Relaxed point defects in CuPS (Pnma)

Each is one defect in a periodic cell, named by the atoms that it adds and removes. Nearby atoms may have rearranged, and its site needn't be the most stable one. Unless it was free, the lattice is the bulk crystal's, which may come from another functional.

One Cu vacancy (Cu23P24S24), relaxed in r2SCAN:
71
Lattice="0 0 -10.5657 0 -10.64 0 -11.0787 0 0" pbc="T T T"
Cu -9.306 -6.251 -10.096
Cu -9.306 -2.615 -10.096
P -5.44 -9.753 -9.802
P -5.454 -6.213 -9.833
P -5.454 -2.654 -9.833
S -1.76 -9.753 -9.573
S -1.81 -6.209 -9.586
S -1.81 -2.658 -9.586
S -7.36 -9.753 -9.002
S -7.356 -6.214 -8.908
S -7.356 -2.653 -8.908
P -10.909 -9.753 -8.675
P -10.984 -6.219 -8.659
P -10.984 -2.648 -8.659
Cu -3.72 -9.753 -8.418
Cu -3.761 -6.211 -8.418
Cu -3.761 -2.656 -8.418
Cu -7.312 -8.043 -7.472
Cu -7.312 -0.824 -7.472
Cu -7.317 -4.433 -7.447
P -0.088 -8.002 -7.19
P -0.087 -4.433 -7.197
P -0.088 -0.865 -7.19
S -3.723 -7.981 -6.94
S -3.729 -4.433 -6.945
S -3.723 -0.886 -6.94
S -9.256 -7.98 -6.271
S -9.263 -4.433 -6.269
S -9.256 -0.887 -6.271
P -5.637 -7.988 -6.029
P -5.635 -4.433 -6.02
P -5.637 -0.878 -6.029
Cu -1.777 -7.978 -5.768
Cu -1.776 -4.433 -5.781
Cu -1.777 -0.889 -5.768
Cu -9.296 -9.753 -4.795
Cu -9.299 -6.211 -4.798
Cu -9.299 -2.656 -4.798
P -5.455 -9.753 -4.543
P -5.458 -6.211 -4.55
P -5.458 -2.655 -4.55
S -1.81 -9.753 -4.298
S -1.816 -6.2 -4.302
S -1.816 -2.667 -4.302
S -7.355 -9.753 -3.613
S -7.359 -6.213 -3.615
S -7.359 -2.654 -3.615
P -10.984 -9.753 -3.371
P -10.988 -6.212 -3.38
P -10.988 -2.655 -3.38
Cu -3.762 -9.753 -3.127
Cu -3.767 -6.212 -3.134
Cu -3.767 -2.655 -3.134
Cu -7.345 -7.981 -2.121
Cu -7.325 -4.433 -2.145
Cu -7.345 -0.885 -2.121
P -0.052 -7.978 -1.895
P -0.083 -4.433 -1.913
P -0.052 -0.888 -1.895
S -3.715 -7.977 -1.655
S -3.727 -4.433 -1.661
S -3.715 -0.889 -1.655
S -9.284 -8.041 -0.956
S -9.269 -4.433 -0.966
S -9.284 -0.826 -0.956
P -5.624 -7.992 -0.733
P -5.631 -4.433 -0.733
P -5.624 -0.875 -0.733
Cu -1.761 -7.988 -0.491
Cu -1.774 -4.433 -0.493
Cu -1.761 -0.878 -0.491
